Relaxed point defects in InAgSiS4 (I-4)

Each is one defect in a periodic cell, named by the atoms that it adds and removes. Nearby atoms may have rearranged, and its site needn't be the most stable one. Unless it was free, the lattice is the bulk crystal's, which may come from another functional.

B in place of one Si atom (Ag8BIn8S32Si7, charge -1), loosely relaxed in r2SCAN:
56
Lattice="-11.8191 0 0 0 -11.8191 0 -5.9096 -5.9096 9.7009" pbc="T T T"
In -5.918 -11.802 0.009
In -5.905 -5.917 0.008
In -11.815 -11.704 0.114
Ag -8.946 -8.887 0.054
Ag -2.843 -8.847 0.056
In -11.829 -6.017 0.115
S -4.618 -10.196 1.378
S -7.192 -7.541 1.374
S -10.536 -4.299 1.402
S -4.626 -4.29 1.393
S -7.192 -1.628 1.379
S -1.28 -1.62 1.385
S -10.639 -10.061 1.485
S -1.18 -7.661 1.497
B -11.812 -8.862 2.435
Si -5.901 -8.866 2.437
Si -11.815 -2.951 2.438
Si -5.909 -2.955 2.444
S -13.014 -10.041 3.384
S -10.611 -7.679 3.376
S -10.486 -13.481 3.492
S -4.574 -13.482 3.486
S -7.242 -10.145 3.483
S -4.564 -7.578 3.476
S -13.146 -4.235 3.5
S -7.242 -4.244 3.495
Ag -11.847 -11.735 4.806
In -14.66 -8.871 4.755
In -8.976 -8.857 4.757
Ag -11.813 -6.008 4.798
In -14.763 -14.761 4.867
In -8.88 -14.781 4.865
Ag -5.909 -11.792 4.884
Ag -5.923 -5.951 4.88
S -7.572 -13.18 6.247
S -13.469 -13.135 6.227
S -4.178 -10.448 6.185
S -7.639 -7.295 6.202
S -10.171 -4.608 6.206
S -4.243 -4.568 6.229
S -10.125 -10.509 6.251
S -13.512 -7.241 6.272
Si -14.761 -11.796 7.272
Si -8.84 -11.831 7.308
Si -14.792 -5.899 7.309
Si -8.878 -5.933 7.268
S -7.539 -16.465 8.303
S -13.456 -16.417 8.348
S -16.094 -13.078 8.319
S -13.419 -10.52 8.333
S -10.214 -7.202 8.344
S -10.168 -13.12 8.37
S -7.482 -10.587 8.374
S -16.15 -7.134 8.387
Ag -14.81 -8.856 9.691
Ag -8.834 -8.881 9.688

B in place of one Si atom (Ag8BIn8S32Si7, charge +1), loosely relaxed in r2SCAN:
56
Lattice="-11.8191 0 0 0 -11.8191 0 -5.9096 -5.9096 9.7009" pbc="T T T"
In -5.93 -11.829 0.038
In -5.896 -5.898 0.038
Ag -8.834 -3.012 0.023
Ag -2.989 -2.918 0.017
S -11.077 -9.561 1.052
S -0.778 -8.123 1.067
S -10.511 -4.323 1.443
S -4.607 -4.295 1.421
S -7.2 -1.638 1.407
S -1.313 -1.601 1.433
S -4.64 -10.256 1.475
S -7.181 -7.486 1.466
Si -5.906 -8.864 2.484
Si -11.816 -2.953 2.45
Si -5.901 -2.959 2.459
B -11.803 -8.869 2.767
S -10.46 -13.465 3.443
S -4.572 -13.481 3.499
S -13.006 -10.055 3.505
S -7.289 -10.138 3.494
S -10.616 -7.674 3.511
S -4.513 -7.582 3.475
S -13.164 -4.255 3.462
S -7.239 -4.249 3.502
Ag -5.885 -5.939 4.848
In -14.778 -14.778 4.862
In -8.857 -14.763 4.854
Ag -11.774 -11.799 4.861
Ag -5.936 -11.806 4.857
In -8.932 -8.88 4.885
In -14.697 -8.846 4.873
Ag -11.873 -5.943 4.871
S -13.425 -13.181 6.209
S -4.187 -10.486 6.185
S -7.62 -7.255 6.211
S -10.203 -4.562 6.186
S -7.558 -13.183 6.276
S -10.142 -10.51 6.32
S -13.5 -7.233 6.337
S -4.261 -4.559 6.263
Si -14.698 -11.81 7.214
Si -8.93 -5.916 7.215
Si -8.847 -11.862 7.326
Si -14.791 -5.867 7.329
S -7.575 -16.423 8.212
S -16.06 -13.109 8.218
S -13.396 -10.535 8.311
S -10.231 -7.181 8.324
S -13.451 -16.41 8.388
S -10.179 -13.132 8.403
S -7.54 -10.578 8.43
S -16.086 -7.135 8.468
In -17.572 -11.773 9.615
In -6.083 -5.952 9.615
Ag -8.986 -14.919 9.68
Ag -14.656 -14.637 9.664

B in place of one Si atom (Ag8BIn8S32Si7, charge +3), loosely relaxed in r2SCAN:
56
Lattice="-11.8191 0 0 0 -11.8191 0 -5.9096 -5.9096 9.7009" pbc="T T T"
Ag -8.849 -2.957 0.049
In -5.867 -11.779 0.075
Ag -2.867 -8.848 0.082
In -11.79 -5.975 0.082
In -5.919 -5.881 0.065
S -1.291 -1.661 1.254
S -4.615 -10.112 1.422
S -10.497 -4.315 1.395
S -4.616 -4.235 1.376
S -7.217 -1.576 1.369
S -1.126 -7.682 1.461
S -10.835 -10.341 1.552
S -7.202 -7.417 1.562
B -11.663 -8.686 2.347
Si -11.802 -2.944 2.364
Si -5.907 -2.893 2.42
Si -5.936 -8.85 2.529
S -12.325 -10.334 2.983
S -10.412 -7.645 3.265
S -10.478 -13.461 3.407
S -4.561 -13.393 3.412
S -13.183 -4.185 3.419
S -7.276 -10.183 3.493
S -7.224 -4.186 3.477
S -4.564 -7.587 3.604
Ag -11.815 -5.996 4.475
In -2.973 -14.695 4.799
Ag -6.048 -11.941 4.827
In -8.936 -8.909 4.841
In -8.922 -2.964 4.831
Ag -5.93 -5.832 4.866
Ag -11.718 -11.873 4.961
In -3.698 -8.489 5.708
S -13.462 -7.194 6.144
S -10.254 -4.671 6.065
S -13.525 -13.074 6.191
S -7.621 -7.261 6.196
S -4.209 -4.508 6.216
S -7.645 -13.221 6.29
S -4.478 -10.646 6.402
S -10.179 -10.466 6.35
Si -8.943 -5.916 7.194
Si -14.644 -5.778 7.221
Si -14.821 -11.856 7.366
Si -8.894 -11.864 7.351
S -7.608 -16.402 8.213
S -15.995 -7.168 8.209
S -13.349 -16.381 8.342
S -10.244 -7.176 8.321
S -16.116 -13.222 8.379
S -10.223 -13.135 8.428
S -7.515 -10.613 8.398
S -13.476 -10.54 8.352
Ag -14.378 -14.527 9.544
In -6.039 -6.006 9.459
Ag -8.899 -8.895 9.581

B in place of one Si atom (Ag8BIn8S32Si7, charge +2, atomic moments summing to 0.7 μB), loosely relaxed in r2SCAN:
56
Lattice="-11.8191 0 0 0 -11.8191 0 -5.9096 -5.9096 9.7009" pbc="T T T"
Ag -2.887 -8.845 0.049
In -11.809 -5.952 0.045
In -5.907 -5.869 0.032
Ag -8.839 -2.945 0.034
In -5.852 -11.81 0.101
S -1.305 -1.656 1.312
S -4.601 -10.128 1.434
S -1.138 -7.664 1.418
S -10.513 -4.303 1.365
S -4.616 -4.265 1.396
S -7.211 -1.59 1.405
S -10.83 -10.328 1.539
S -7.175 -7.411 1.536
B -11.688 -8.641 2.343
Si -11.81 -2.967 2.383
Si -5.912 -2.93 2.436
Si -5.915 -8.84 2.512
S -12.333 -10.302 2.958
S -10.443 -7.6 3.254
S -10.478 -13.483 3.416
S -4.562 -13.437 3.436
S -13.175 -4.225 3.432
S -7.277 -10.149 3.478
S -7.239 -4.222 3.482
S -4.546 -7.569 3.578
Ag -11.794 -5.99 4.622
In -2.956 -14.731 4.805
Ag -6.074 -11.936 4.777
In -8.951 -8.866 4.8
In -8.91 -2.977 4.834
Ag -11.733 -11.87 4.931
Ag -5.91 -5.834 4.896
In -3.689 -8.48 5.673
S -10.248 -4.625 6.141
S -13.502 -13.106 6.196
S -7.64 -7.252 6.184
S -13.471 -7.202 6.196
S -7.638 -13.215 6.272
S -4.428 -10.663 6.312
S -10.171 -10.457 6.298
S -4.2 -4.511 6.256
Si -8.941 -5.918 7.215
Si -14.8 -11.855 7.338
Si -8.885 -11.842 7.314
Si -14.669 -5.8 7.268
S -7.593 -16.419 8.232
S -16.035 -7.203 8.212
S -7.511 -10.579 8.349
S -13.467 -10.532 8.324
S -10.237 -7.188 8.332
S -13.393 -16.418 8.426
S -16.116 -13.198 8.353
S -10.219 -13.115 8.386
Ag -14.398 -14.498 9.544
In -6.045 -6.028 9.495
Ag -8.892 -8.906 9.631

B in place of one Si atom (Ag16BIn16S64Si15, atomic moments summing to 0.7 μB), relaxed in r2SCAN:
112
Lattice="0 -11.8191 -9.7009 -11.8191 0 -9.7009 11.8191 0 -9.7009" pbc="T T T"
In 0.001 -11.741 -28.987
B 0.002 -8.865 -26.672
S -1.199 -10.052 -25.726
Ag -0.018 -11.749 -24.339
In -2.853 -8.875 -24.338
Ag -5.916 -11.812 -24.221
S -4.184 -10.455 -22.925
S 1.663 -10.492 -22.878
S -1.665 -7.232 -22.883
Si -2.934 -11.802 -21.858
Si 2.932 -5.926 -21.856
S -7.537 -10.505 -20.767
S -1.603 -10.527 -20.791
S 4.292 -10.54 -20.789
S -4.293 -7.188 -20.79
S 1.601 -7.202 -20.789
S -1.626 -4.617 -20.781
In -5.905 -11.808 -19.415
Ag -2.953 -8.862 -19.422
Ag 2.954 -8.866 -19.42
In -5.905 -5.905 -19.395
In -0.006 -5.904 -19.408
Ag -2.948 -2.948 -19.388
Ag -8.937 -8.887 -19.349
S -4.623 -10.196 -18.025
S 1.285 -10.201 -18.027
S 7.199 -10.197 -18.034
S -7.2 -7.529 -18.031
S -1.288 -7.523 -18.024
S 4.622 -7.528 -18.019
S -4.624 -4.29 -18.006
S 1.282 -4.288 -18.034
S -1.291 -1.611 -17.994
S -10.642 -10.045 -17.95
Si -5.917 -8.865 -16.975
Si -0.002 -8.864 -16.982
Si 5.916 -8.862 -16.975
Si -5.91 -2.955 -16.955
Si -0.002 -2.958 -16.973
S -10.617 -7.676 -16.027
S -7.259 -10.143 -15.933
S -1.344 -10.146 -15.936
S 4.576 -10.15 -15.928
S -4.577 -7.578 -15.928
S 1.341 -7.58 -15.937
S 7.26 -7.584 -15.935
S -7.244 -4.237 -15.9
S -1.342 -4.248 -15.931
S 4.571 -4.242 -15.949
S -4.577 -1.672 -15.9
S 1.34 -1.68 -15.923
Ag -5.912 -11.808 -14.571
Ag 0 -11.812 -14.558
In -8.965 -8.854 -14.636
In 2.958 -8.863 -14.55
Ag -0.001 -5.915 -14.558
Ag 5.914 -5.918 -14.574
In -2.961 -8.864 -14.548
Ag -5.903 -5.916 -14.52
In -2.946 -2.962 -14.536
In 2.958 -2.97 -14.547
S -4.241 -10.483 -13.166
S 1.658 -10.465 -13.165
S -7.637 -7.27 -13.226
S -1.66 -7.26 -13.168
S 4.239 -7.24 -13.174
S -10.18 -4.591 -13.201
S 1.666 -4.578 -13.162
S 7.57 -4.562 -13.178
S -1.641 -1.318 -13.204
S 4.246 -1.342 -13.183
S -4.217 -4.579 -13.136
S -7.604 -1.326 -13.143
Si 2.934 -11.795 -12.098
Si -2.937 -5.933 -12.097
Si 2.957 -5.908 -12.113
Si 8.861 -5.902 -12.139
Si 2.956 -0.006 -12.138
Si 8.861 0 -12.111
S -1.627 -10.536 -11.056
S -4.283 -7.224 -11.064
S 1.625 -7.192 -11.058
S -7.536 -4.646 -11.113
S 4.297 -4.616 -11.074
S -4.285 -1.262 -11.114
S 1.624 -1.29 -11.08
S 7.519 -1.291 -11.073
S -1.591 -4.686 -11.022
S -10.23 -1.222 -11.021
In -5.916 -5.921 -9.713
Ag -8.871 -2.961 -9.749
Ag 2.949 -2.959 -9.687
Ag -2.948 -2.946 -9.75
In 0.004 -0.005 -9.707
In 5.903 -0.004 -9.693
Ag -2.879 -8.841 -9.644
In -0.001 -5.985 -9.587
S -4.628 -4.283 -8.356
S -7.195 -1.62 -8.351
S 1.289 -4.293 -8.297
S -1.286 -1.617 -8.328
S 4.622 -1.615 -8.299
S -1.175 -7.682 -8.247
Si -5.911 -2.954 -7.297
Si -0.001 -2.951 -7.272
S -1.342 -4.228 -6.22
S -4.574 -1.666 -6.247
S 1.34 -1.658 -6.232
Ag 0.018 -5.981 -4.942
In -2.961 -2.939 -4.846
In 2.943 -2.948 -4.837
S -1.668 -1.327 -3.464
